Relaxed structures from a DFT study of Al at the coincidence interface of Ru(0001) with Ta-terminated WC-type TaN(0001)

They can include metastable forms and reference structures, such as a clean host or a free molecule. Learned potentials proposed many of the starting structures, and made any amorphous part.

A slab (AlN39Ru96Ta52), relaxed in r2SCAN with the first 42 atoms held:
188
Lattice="10.8172 0 0 -5.4086 9.368 0 0 0 34.49" pbc="T T F"
N 2.883 0.714 13.628
N 8.751 2.142 13.628
N 0.848 2.871 13.631
N 4.58 6.51 13.628
N -3.352 7.194 13.631
N 2.492 8.67 13.631
N 5.404 9.367 13.605
N 5.805 1.44 13.663
N 3.747 3.616 13.663
N 6.661 4.31 13.663
N -1.231 5.018 13.668
N 1.672 5.795 13.668
N -0.453 7.921 13.668
Ta 4.495 0.215 15.116
Ta 7.492 1 15.118
Ta -0.374 1.65 15.082
Ta 2.523 2.375 15.118
Ta 5.404 3.122 15.115
Ta 8.376 3.787 15.116
Ta 0.52 4.523 15.118
Ta 3.342 5.363 15.116
Ta 6.198 5.991 15.118
Ta -1.757 6.651 15.118
Ta 1.225 7.56 15.118
Ta 4.16 8.221 15.082
Ta -3.798 8.863 15.082
Ru 4.09 2.314 17.349
Ru 6.762 2.387 17.349
Ru 5.362 4.665 17.349
Ru 2.726 0.024 17.378
Ru 1.235 2.34 17.374
Ru 9.427 2.351 17.378
Ru 2.607 4.584 17.386
Ru -2.748 4.813 17.386
Ru 4.06 6.991 17.378
Ru -4.005 7.124 17.374
Ru 0.128 9.337 17.386
Ru 2.757 9.27 17.374
Ru 5.404 9.367 17.368
Ru -0.106 4.707 17.526
Ru 1.378 6.925 17.526
Ru -1.285 7.102 17.526
Al -0.004 6.246 4.509
Ta 4.569 0.259 6.497
Ta 7.485 0.97 6.505
Ta -0.415 1.678 6.499
Ta 2.5 2.397 6.505
Ta 5.405 3.122 6.507
Ta 8.301 3.829 6.497
Ta 0.43 4.5 6.506
Ta 3.344 5.277 6.497
Ta 6.228 6 6.505
Ta -1.733 6.741 6.507
Ta 1.29 7.494 6.507
Ta 4.157 8.172 6.499
Ta -3.753 8.883 6.499
N 10.813 0 7.963
N 2.909 0.729 7.964
N 5.815 1.445 7.969
N 8.725 2.158 7.964
N 0.833 2.865 7.97
N 3.747 3.606 7.969
N 6.652 4.316 7.969
N -1.26 5.033 7.955
N 1.673 5.762 7.955
N 4.58 6.48 7.964
N -3.35 7.21 7.97
N -0.425 7.939 7.955
N 2.505 8.66 7.97
Ta 4.571 0.24 9.364
Ta 7.482 0.961 9.367
Ta -0.42 1.681 9.359
Ta 2.494 2.404 9.367
Ta 5.405 3.122 9.371
Ta 8.318 3.841 9.364
Ta 0.412 4.568 9.363
Ta 3.325 5.286 9.364
Ta 6.238 6.001 9.367
Ta -1.665 6.723 9.363
Ta 1.24 7.444 9.363
Ta 4.157 8.166 9.359
Ta -3.748 8.887 9.359
N 10.813 -0.001 10.785
N 2.909 0.722 10.796
N 5.816 1.44 10.807
N 8.731 2.161 10.797
N 0.831 2.888 10.797
N 3.742 3.607 10.807
N 6.656 4.319 10.807
N -1.248 5.042 10.803
N 1.659 5.768 10.803
N 4.573 6.483 10.796
N -3.329 7.2 10.797
N -0.423 7.923 10.803
N 2.486 8.647 10.797
Ta 4.564 0.237 12.241
Ta 7.479 0.96 12.237
Ta -0.416 1.682 12.222
Ta 2.495 2.407 12.237
Ta 5.404 3.122 12.246
Ta 8.324 3.837 12.241
Ta 0.42 4.567 12.244
Ta 3.326 5.293 12.241
Ta 6.24 6 12.237
Ta -1.669 6.717 12.244
Ta 1.237 7.451 12.244
Ta 4.154 8.169 12.222
Ta -3.75 8.883 12.222
Ru 1.349 0.782 19.501
Ru 4.094 0.776 19.525
Ru 6.78 0.801 19.535
Ru 9.457 0.782 19.501
Ru -0.03 3.121 19.549
Ru 2.704 3.091 19.536
Ru 5.403 3.123 19.514
Ru 8.09 3.162 19.525
Ru 4.025 5.43 19.526
Ru 6.726 5.476 19.536
Ru -2.699 7.829 19.548
Ru 2.712 7.787 19.548
Ru 5.402 7.803 19.501
Ru 1.34 5.42 19.598
Ru -1.394 5.492 19.597
Ru 0.035 7.823 19.597
Ru 2.702 0.01 21.641
Ru 8.117 0 21.64
Ru 10.812 -0.001 21.621
Ru 1.343 2.332 21.64
Ru 4.056 2.337 21.641
Ru 6.756 2.347 21.641
Ru 9.449 2.339 21.641
Ru 5.397 4.681 21.641
Ru 4.059 7.017 21.641
Ru 6.75 7.034 21.64
Ru 5.416 0.015 21.653
Ru -0.018 4.677 21.678
Ru 2.707 4.664 21.653
Ru 8.087 4.686 21.653
Ru -1.357 7.04 21.678
Ru 1.359 7.018 21.677
Ru 1.344 0.778 23.799
Ru 4.052 0.78 23.805
Ru 6.758 0.783 23.807
Ru 9.462 0.781 23.799
Ru -0.008 3.118 23.803
Ru 2.697 3.118 23.807
Ru 5.402 3.123 23.796
Ru 8.106 3.125 23.805
Ru -1.364 5.465 23.807
Ru 1.348 5.461 23.807
Ru 4.047 5.464 23.805
Ru 6.75 5.468 23.807
Ru -2.715 7.811 23.802
Ru -0.004 7.811 23.807
Ru 2.703 7.809 23.803
Ru 5.4 7.81 23.799
Ru 2.696 0.002 25.943
Ru 5.401 0.002 25.943
Ru 8.108 -0.001 25.941
Ru 10.81 0 25.943
Ru 1.343 2.341 25.941
Ru 4.05 2.344 25.942
Ru 6.751 2.342 25.942
Ru 9.456 2.34 25.942
Ru -0.008 4.682 25.946
Ru 2.699 4.683 25.943
Ru 5.402 4.682 25.942
Ru 8.104 4.683 25.943
Ru -1.361 7.027 25.946
Ru 1.347 7.026 25.946
Ru 4.051 7.026 25.943
Ru 6.753 7.028 25.941
Ru 1.346 0.782 27.987
Ru 4.052 0.785 27.989
Ru 6.753 0.781 27.989
Ru 9.458 0.781 27.988
Ru -0.009 3.123 27.986
Ru 2.697 3.125 27.989
Ru 5.402 3.123 27.991
Ru 8.103 3.123 27.988
Ru -1.361 5.466 27.986
Ru 1.346 5.463 27.986
Ru 4.052 5.462 27.988
Ru 6.756 5.464 27.99
Ru -2.71 7.808 27.986
Ru -0.004 7.808 27.986
Ru 2.698 7.806 27.986
Ru 5.403 7.806 27.988

A slab (AlN39Ru96Ta52), relaxed in r2SCAN with the first 42 atoms held:
188
Lattice="10.8172 0 0 -5.4086 9.368 0 0 0 34.49" pbc="T T F"
N 2.883 0.714 13.628
N 8.751 2.142 13.628
N 0.848 2.871 13.631
N 4.58 6.51 13.628
N -3.352 7.194 13.631
N 2.492 8.67 13.631
N 5.404 9.367 13.605
N 5.805 1.44 13.663
N 3.747 3.616 13.663
N 6.661 4.31 13.663
N -1.231 5.018 13.668
N 1.672 5.795 13.668
N -0.453 7.921 13.668
Ta 4.495 0.215 15.116
Ta 7.492 1 15.118
Ta -0.374 1.65 15.082
Ta 2.523 2.375 15.118
Ta 5.404 3.122 15.115
Ta 8.376 3.787 15.116
Ta 0.52 4.523 15.118
Ta 3.342 5.363 15.116
Ta 6.198 5.991 15.118
Ta -1.757 6.651 15.118
Ta 1.225 7.56 15.118
Ta 4.16 8.221 15.082
Ta -3.798 8.863 15.082
Ru 4.09 2.314 17.349
Ru 6.762 2.387 17.349
Ru 5.362 4.665 17.349
Ru 2.726 0.024 17.378
Ru 1.235 2.34 17.374
Ru 9.427 2.351 17.378
Ru 2.607 4.584 17.386
Ru -2.748 4.813 17.386
Ru 4.06 6.991 17.378
Ru -4.005 7.124 17.374
Ru 0.128 9.337 17.386
Ru 2.757 9.27 17.374
Ru 5.404 9.367 17.368
Ru -0.106 4.707 17.526
Ru 1.378 6.925 17.526
Ru -1.285 7.102 17.526
Al 4.573 6.478 4.445
Ta 4.574 0.239 6.503
Ta 7.468 0.987 6.504
Ta -0.426 1.695 6.504
Ta 2.476 2.377 6.504
Ta 5.394 3.15 6.49
Ta 8.331 3.841 6.51
Ta 0.404 4.552 6.51
Ta 3.305 5.262 6.503
Ta 6.266 5.999 6.5
Ta -1.637 6.725 6.506
Ta 1.273 7.441 6.49
Ta 4.146 8.192 6.496
Ta -3.763 8.866 6.484
N 0.002 0.009 7.966
N 2.906 0.716 7.959
N 5.817 1.445 7.963
N 8.728 2.169 7.972
N 0.824 2.876 7.972
N 3.74 3.586 7.974
N 6.658 4.311 7.975
N -1.244 5.043 7.976
N 1.649 5.765 7.976
N 4.573 6.484 7.962
N -3.315 7.212 7.97
N -0.416 7.926 7.964
N 2.475 8.656 7.97
Ta 4.571 0.24 9.363
Ta 7.48 0.962 9.364
Ta -0.42 1.681 9.361
Ta 2.493 2.4 9.364
Ta 5.403 3.122 9.365
Ta 8.317 3.843 9.371
Ta 0.415 4.564 9.371
Ta 3.325 5.285 9.363
Ta 6.238 6.003 9.36
Ta -1.665 6.725 9.368
Ta 1.243 7.448 9.364
Ta 4.155 8.167 9.353
Ta -3.747 8.885 9.354
N 2.908 0.719 10.796
N 5.815 1.442 10.806
N 8.731 2.161 10.801
N 0.832 2.885 10.801
N 3.742 3.606 10.806
N 6.654 4.32 10.807
N -1.248 5.042 10.81
N 1.661 5.769 10.808
N 4.574 6.484 10.794
N -3.33 7.2 10.797
N -0.422 7.925 10.806
N 2.487 8.648 10.798
N 5.405 9.366 10.787
Ta 4.564 0.237 12.24
Ta 7.479 0.96 12.236
Ta -0.416 1.681 12.222
Ta 2.495 2.406 12.236
Ta 5.404 3.122 12.245
Ta 8.323 3.837 12.242
Ta 0.42 4.567 12.246
Ta 3.327 5.293 12.239
Ta 6.24 6 12.235
Ta -1.669 6.717 12.245
Ta 1.238 7.451 12.245
Ta 4.154 8.169 12.219
Ta -3.75 8.883 12.22
Ru 1.348 0.782 19.501
Ru 4.092 0.776 19.525
Ru 6.778 0.801 19.535
Ru 9.455 0.783 19.501
Ru -0.032 3.121 19.549
Ru 2.702 3.091 19.536
Ru 5.401 3.123 19.513
Ru 8.088 3.162 19.525
Ru 4.023 5.43 19.525
Ru 6.724 5.476 19.535
Ru -2.701 7.829 19.548
Ru 2.71 7.787 19.548
Ru 5.401 7.803 19.501
Ru 1.339 5.42 19.597
Ru -1.395 5.492 19.597
Ru 0.034 7.824 19.597
Ru 2.699 0.011 21.641
Ru 8.114 0.001 21.64
Ru 10.808 0 21.621
Ru 1.339 2.333 21.64
Ru 4.052 2.337 21.641
Ru 6.752 2.348 21.641
Ru 9.445 2.339 21.641
Ru 5.394 4.681 21.641
Ru 4.056 7.018 21.64
Ru 6.747 7.034 21.639
Ru 5.413 0.015 21.653
Ru -0.021 4.677 21.678
Ru 2.703 4.664 21.653
Ru 8.084 4.687 21.653
Ru -1.36 7.04 21.678
Ru 1.356 7.018 21.677
Ru 1.339 0.779 23.798
Ru 4.047 0.781 23.805
Ru 6.754 0.784 23.807
Ru 9.457 0.782 23.799
Ru -0.013 3.118 23.802
Ru 2.692 3.119 23.807
Ru 5.397 3.124 23.796
Ru 8.101 3.126 23.805
Ru -1.368 5.466 23.806
Ru 1.343 5.462 23.807
Ru 4.043 5.465 23.805
Ru 6.745 5.469 23.806
Ru -2.72 7.811 23.802
Ru -0.009 7.812 23.807
Ru 2.698 7.809 23.802
Ru 5.395 7.81 23.798
Ru 2.69 0.003 25.942
Ru 5.395 0.003 25.942
Ru 8.101 0 25.941
Ru 10.804 0.001 25.942
Ru 1.337 2.342 25.941
Ru 4.044 2.344 25.942
Ru 6.745 2.343 25.942
Ru 9.45 2.341 25.942
Ru -0.014 4.683 25.945
Ru 2.693 4.684 25.942
Ru 5.396 4.683 25.941
Ru 8.098 4.684 25.942
Ru -1.367 7.028 25.945
Ru 1.341 7.027 25.945
Ru 4.045 7.027 25.942
Ru 6.747 7.029 25.941
Ru 1.34 0.783 27.987
Ru 4.046 0.786 27.988
Ru 6.747 0.781 27.989
Ru 9.451 0.782 27.987
Ru -0.015 3.124 27.986
Ru 2.691 3.125 27.989
Ru 5.395 3.124 27.99
Ru 8.096 3.124 27.988
Ru -1.367 5.467 27.986
Ru 1.339 5.463 27.986
Ru 4.045 5.463 27.988
Ru 6.749 5.465 27.989
Ru -2.717 7.809 27.986
Ru -0.011 7.809 27.985
Ru 2.692 7.807 27.986
Ru 5.397 7.807 27.987

A slab (AlN39Ru95Ta52), relaxed in r2SCAN with the first 42 atoms held:
187
Lattice="10.8172 0 0 -5.4086 9.368 0 0 0 34.49" pbc="T T F"
N 2.883 0.714 13.628
N 8.751 2.142 13.628
N 0.848 2.871 13.631
N 4.58 6.51 13.628
N -3.352 7.194 13.631
N 2.492 8.67 13.631
N 5.404 9.367 13.605
N 5.805 1.44 13.663
N 3.747 3.616 13.663
N 6.661 4.31 13.663
N -1.231 5.018 13.668
N 1.672 5.795 13.668
N -0.453 7.921 13.668
Ta 4.495 0.215 15.116
Ta 7.492 1 15.118
Ta -0.374 1.65 15.082
Ta 2.523 2.375 15.118
Ta 5.404 3.122 15.115
Ta 8.376 3.787 15.116
Ta 0.52 4.523 15.118
Ta 3.342 5.363 15.116
Ta 6.198 5.991 15.118
Ta -1.757 6.651 15.118
Ta 1.225 7.56 15.118
Ta 4.16 8.221 15.082
Ta -3.798 8.863 15.082
Ru 4.09 2.314 17.349
Ru 6.762 2.387 17.349
Ru 5.362 4.665 17.349
Ru 2.726 0.024 17.378
Ru 1.235 2.34 17.374
Ru 9.427 2.351 17.378
Ru 2.607 4.584 17.386
Ru -2.748 4.813 17.386
Ru 4.06 6.991 17.378
Ru -4.005 7.124 17.374
Ru 0.128 9.337 17.386
Ru 2.757 9.27 17.374
Ru 5.404 9.367 17.368
Ru -0.106 4.707 17.526
Ru 1.378 6.925 17.526
Ru -1.285 7.102 17.526
Ta 4.573 0.239 6.505
Ta 7.483 0.96 6.504
Ta -0.42 1.682 6.5
Ta 2.493 2.402 6.504
Ta 5.405 3.122 6.507
Ta 8.317 3.843 6.505
Ta 0.412 4.564 6.506
Ta 3.324 5.283 6.505
Ta 6.237 6.003 6.504
Ta -1.667 6.724 6.506
Ta 1.243 7.445 6.506
Ta 4.156 8.165 6.5
Ta -3.748 8.886 6.5
N 10.813 -0.001 7.963
N 2.909 0.721 7.968
N 5.819 1.441 7.972
N 8.732 2.162 7.968
N 0.829 2.884 7.968
N 3.741 3.603 7.972
N 6.653 4.322 7.972
N -1.252 5.043 7.972
N 1.66 5.765 7.972
N 4.573 6.484 7.968
N -3.332 7.204 7.968
N -0.421 7.926 7.972
N 2.49 8.647 7.968
Ta 4.571 0.24 9.365
Ta 7.483 0.96 9.362
Ta -0.419 1.681 9.356
Ta 2.493 2.403 9.362
Ta 5.404 3.122 9.367
Ta 8.318 3.841 9.365
Ta 0.413 4.564 9.366
Ta 3.325 5.285 9.365
Ta 6.238 6.003 9.362
Ta -1.668 6.723 9.366
Ta 1.242 7.446 9.366
Ta 4.155 8.167 9.356
Ta -3.748 8.886 9.356
N 10.813 -0.001 10.786
N 2.908 0.721 10.797
N 5.816 1.44 10.806
N 8.732 2.16 10.797
N 0.832 2.886 10.798
N 3.742 3.606 10.806
N 6.655 4.32 10.806
N -1.249 5.042 10.807
N 1.66 5.768 10.807
N 4.574 6.484 10.797
N -3.33 7.2 10.798
N -0.424 7.924 10.807
N 2.486 8.648 10.798
Ta 4.564 0.237 12.241
Ta 7.479 0.96 12.236
Ta -0.416 1.681 12.221
Ta 2.495 2.406 12.236
Ta 5.404 3.122 12.245
Ta 8.323 3.837 12.241
Ta 0.42 4.567 12.245
Ta 3.326 5.293 12.241
Ta 6.24 6 12.236
Ta -1.669 6.717 12.245
Ta 1.237 7.451 12.246
Ta 4.154 8.169 12.221
Ta -3.75 8.883 12.221
Ru 1.353 0.783 19.499
Ru 4.095 0.776 19.524
Ru 6.782 0.801 19.533
Ru 9.458 0.783 19.5
Ru -0.028 3.122 19.546
Ru 5.405 3.124 19.511
Ru 8.092 3.162 19.526
Ru 4.028 5.429 19.524
Ru 6.726 5.475 19.538
Ru -2.699 7.83 19.55
Ru 2.714 7.787 19.547
Ru 5.404 7.803 19.501
Ru 2.706 3.093 19.551
Ru 1.341 5.42 19.596
Ru -1.391 5.492 19.599
Ru 0.035 7.823 19.596
Ru 8.12 0 21.641
Ru 1.345 2.333 21.638
Ru 4.059 2.337 21.639
Ru 6.761 2.348 21.638
Ru 9.45 2.34 21.637
Ru 4.062 7.019 21.637
Ru 6.752 7.034 21.641
Ru 5.405 9.365 21.618
Ru 2.703 0.01 21.651
Ru 5.419 0.014 21.65
Ru -0.016 4.677 21.688
Ru 2.708 4.664 21.651
Ru 5.399 4.681 21.651
Ru 8.09 4.687 21.655
Ru -1.355 7.039 21.68
Ru 1.358 7.019 21.674
Ru 1.346 0.776 23.791
Ru 4.054 0.777 23.797
Ru 6.76 0.783 23.81
Ru 9.465 0.782 23.801
Ru -0.008 3.118 23.794
Ru 2.699 3.118 23.814
Ru 5.408 3.124 23.788
Ru 8.109 3.125 23.802
Ru -1.357 5.463 23.813
Ru 1.348 5.463 23.799
Ru 4.054 5.466 23.797
Ru 6.749 5.466 23.811
Ru -2.713 7.815 23.807
Ru -0.002 7.811 23.804
Ru 2.704 7.806 23.805
Ru 5.402 7.81 23.796
Ru 1.353 2.346 25.907
Ru 4.047 2.349 25.907
Ru 6.758 2.344 25.943
Ru 9.457 2.341 25.943
Ru 2.702 4.673 25.907
Ru 5.402 4.68 25.949
Ru 8.106 4.685 25.942
Ru -1.359 7.027 25.945
Ru 1.346 7.028 25.946
Ru 4.057 7.027 25.943
Ru 6.758 7.026 25.941
Ru -0.005 9.367 25.943
Ru 2.702 9.367 25.938
Ru 5.404 9.364 25.943
Ru 2.699 0.006 25.951
Ru 0 4.68 25.955
Ru 1.322 0.751 27.993
Ru 4.078 0.754 27.994
Ru 6.748 0.785 27.985
Ru 9.469 0.785 27.984
Ru -0.046 3.117 27.992
Ru 5.444 3.114 27.995
Ru 8.107 3.127 27.983
Ru -1.349 5.461 27.99
Ru 1.337 5.5 27.993
Ru 4.067 5.499 27.993
Ru 6.75 5.458 27.996
Ru -2.709 7.82 27.992
Ru -0.005 7.805 27.982
Ru 2.701 7.796 27.983
Ru 5.411 7.804 27.982
Al 2.699 3.122 28.134

A slab (AlN39Ru95Ta52), relaxed in r2SCAN with the first 42 atoms held:
187
Lattice="10.8172 0 0 -5.4086 9.368 0 0 0 34.49" pbc="T T F"
N 2.883 0.714 13.628
N 8.751 2.142 13.628
N 0.848 2.871 13.631
N 4.58 6.51 13.628
N -3.352 7.194 13.631
N 2.492 8.67 13.631
N 5.404 9.367 13.605
N 5.805 1.44 13.663
N 3.747 3.616 13.663
N 6.661 4.31 13.663
N -1.231 5.018 13.668
N 1.672 5.795 13.668
N -0.453 7.921 13.668
Ta 4.495 0.215 15.116
Ta 7.492 1 15.118
Ta -0.374 1.65 15.082
Ta 2.523 2.375 15.118
Ta 5.404 3.122 15.115
Ta 8.376 3.787 15.116
Ta 0.52 4.523 15.118
Ta 3.342 5.363 15.116
Ta 6.198 5.991 15.118
Ta -1.757 6.651 15.118
Ta 1.225 7.56 15.118
Ta 4.16 8.221 15.082
Ta -3.798 8.863 15.082
Ru 4.09 2.314 17.349
Ru 6.762 2.387 17.349
Ru 5.362 4.665 17.349
Ru 2.726 0.024 17.378
Ru 1.235 2.34 17.374
Ru 9.427 2.351 17.378
Ru 2.607 4.584 17.386
Ru -2.748 4.813 17.386
Ru 4.06 6.991 17.378
Ru -4.005 7.124 17.374
Ru 0.128 9.337 17.386
Ru 2.757 9.27 17.374
Ru 5.404 9.367 17.368
Ru -0.106 4.707 17.526
Ru 1.378 6.925 17.526
Ru -1.285 7.102 17.526
Ta 4.573 0.239 6.505
Ta 7.483 0.96 6.504
Ta -0.42 1.682 6.5
Ta 2.493 2.402 6.504
Ta 5.405 3.122 6.507
Ta 8.317 3.843 6.505
Ta 0.412 4.564 6.506
Ta 3.324 5.283 6.505
Ta 6.237 6.003 6.504
Ta -1.667 6.724 6.506
Ta 1.243 7.445 6.506
Ta 4.156 8.165 6.5
Ta -3.747 8.886 6.5
N 10.813 -0.001 7.963
N 2.909 0.721 7.968
N 5.819 1.441 7.972
N 8.732 2.161 7.968
N 0.829 2.884 7.968
N 3.742 3.603 7.972
N 6.653 4.321 7.972
N -1.252 5.043 7.972
N 1.66 5.765 7.972
N 4.573 6.484 7.968
N -3.331 7.203 7.968
N -0.421 7.926 7.972
N 2.49 8.647 7.968
Ta 4.571 0.239 9.365
Ta 7.483 0.96 9.362
Ta -0.419 1.681 9.356
Ta 2.493 2.403 9.362
Ta 5.405 3.122 9.367
Ta 8.318 3.841 9.365
Ta 0.413 4.564 9.366
Ta 3.325 5.285 9.365
Ta 6.238 6.003 9.362
Ta -1.668 6.723 9.366
Ta 1.242 7.446 9.366
Ta 4.156 8.166 9.356
Ta -3.748 8.886 9.356
N 10.813 -0.001 10.786
N 2.908 0.721 10.797
N 5.817 1.44 10.806
N 8.732 2.16 10.797
N 0.832 2.886 10.798
N 3.742 3.606 10.806
N 6.655 4.32 10.806
N -1.249 5.042 10.807
N 1.66 5.768 10.807
N 4.574 6.484 10.797
N -3.33 7.2 10.798
N -0.423 7.924 10.807
N 2.487 8.648 10.798
Ta 4.564 0.237 12.241
Ta 7.479 0.96 12.236
Ta -0.416 1.681 12.221
Ta 2.495 2.406 12.236
Ta 5.404 3.122 12.245
Ta 8.324 3.837 12.241
Ta 0.42 4.567 12.245
Ta 3.326 5.293 12.241
Ta 6.24 6 12.236
Ta -1.669 6.717 12.245
Ta 1.237 7.451 12.246
Ta 4.154 8.169 12.221
Ta -3.75 8.883 12.221
Ru 1.348 0.781 19.509
Ru 4.094 0.779 19.529
Ru 6.777 0.8 19.544
Ru 9.456 0.782 19.501
Ru -0.033 3.122 19.545
Ru 2.709 3.09 19.539
Ru 5.398 3.122 19.517
Ru 8.089 3.161 19.522
Ru 4.025 5.431 19.536
Ru 6.725 5.477 19.533
Ru -2.701 7.828 19.545
Ru 2.712 7.788 19.549
Ru 5.401 7.804 19.502
Ru 1.339 5.42 19.595
Ru -1.394 5.491 19.599
Ru 0.036 7.822 19.595
Ru 2.698 0.008 21.635
Ru 5.416 0.012 21.649
Ru 8.115 0 21.644
Ru 1.336 2.333 21.634
Ru 6.757 2.347 21.637
Ru 9.447 2.339 21.638
Ru 2.702 4.666 21.646
Ru 5.397 4.685 21.636
Ru 4.058 7.019 21.644
Ru 6.749 7.034 21.638
Ru 5.401 9.367 21.624
Ru 4.054 2.337 21.671
Ru -0.021 4.678 21.675
Ru 8.087 4.688 21.65
Ru -1.359 7.038 21.676
Ru 1.358 7.017 21.676
Ru 1.344 0.78 23.792
Ru 4.052 0.775 23.781
Ru 6.752 0.785 23.802
Ru 9.46 0.782 23.799
Ru -0.011 3.12 23.802
Ru 2.69 3.124 23.779
Ru 5.406 3.127 23.769
Ru 8.104 3.126 23.803
Ru -1.365 5.465 23.813
Ru 1.344 5.461 23.807
Ru 4.045 5.46 23.799
Ru 6.748 5.468 23.806
Ru -2.718 7.811 23.801
Ru -0.006 7.811 23.806
Ru 2.699 7.808 23.804
Ru 5.399 7.81 23.799
Ru 8.101 0.002 25.938
Ru 10.812 0.003 25.939
Ru 1.324 2.333 25.944
Al 4.046 2.344 25.942
Ru 6.766 2.334 25.947
Ru 9.453 2.345 25.95
Ru 2.696 4.702 25.946
Ru 5.4 4.702 25.946
Ru 4.049 7.021 25.939
Ru 6.754 7.026 25.95
Ru -2.73 9.361 25.945
Ru 0.006 9.36 25.947
Ru -0.009 4.682 25.953
Ru 8.1 4.683 25.951
Ru -1.363 7.029 25.954
Ru 1.341 7.024 25.954
Ru 1.326 0.772 27.977
Ru 4.05 0.769 28.002
Ru 6.765 0.772 27.98
Ru 9.456 0.765 27.991
Ru -0.001 3.121 27.991
Ru 2.682 3.132 28.001
Ru 5.41 3.129 28.001
Ru 8.093 3.12 27.994
Ru -1.364 5.466 27.992
Ru 1.351 5.455 27.991
Ru 4.047 5.481 27.98
Ru 6.748 5.458 27.995
Ru -2.709 7.819 27.992
Ru -0.01 7.817 27.992
Ru 2.71 7.814 27.99
Ru 5.387 7.814 27.991
